Relaxed surfaces of YTiSi (P4/nmm)

Miller indices refer to the conventional cell with roughly a = 4.0 Å, c = 7.6 Å. A slab's termination, or an adsorbate's site, needn't be the most stable one. Unless it was free, the lattice is the bulk crystal's, which may come from another functional.

A (001) slab (4 Si, 4 Ti and 4 Y atoms, net moment 2.3 μB), relaxed in r2SCAN:
12
Lattice="4.0209 0 0 0 4.0209 0 0 0 28.3295" pbc="T T F"
Y 1.005 1.005 7.732
Si 3.016 3.016 8.524
Ti 3.016 1.005 10.323
Ti 1.005 3.016 10.323
Si 1.005 1.005 12.139
Y 3.016 3.016 13.005
Y 1.005 1.005 15.324
Si 3.016 3.016 16.19
Ti 3.016 1.005 18.006
Ti 1.005 3.016 18.006
Si 1.005 1.005 19.806
Y 3.016 3.016 20.597
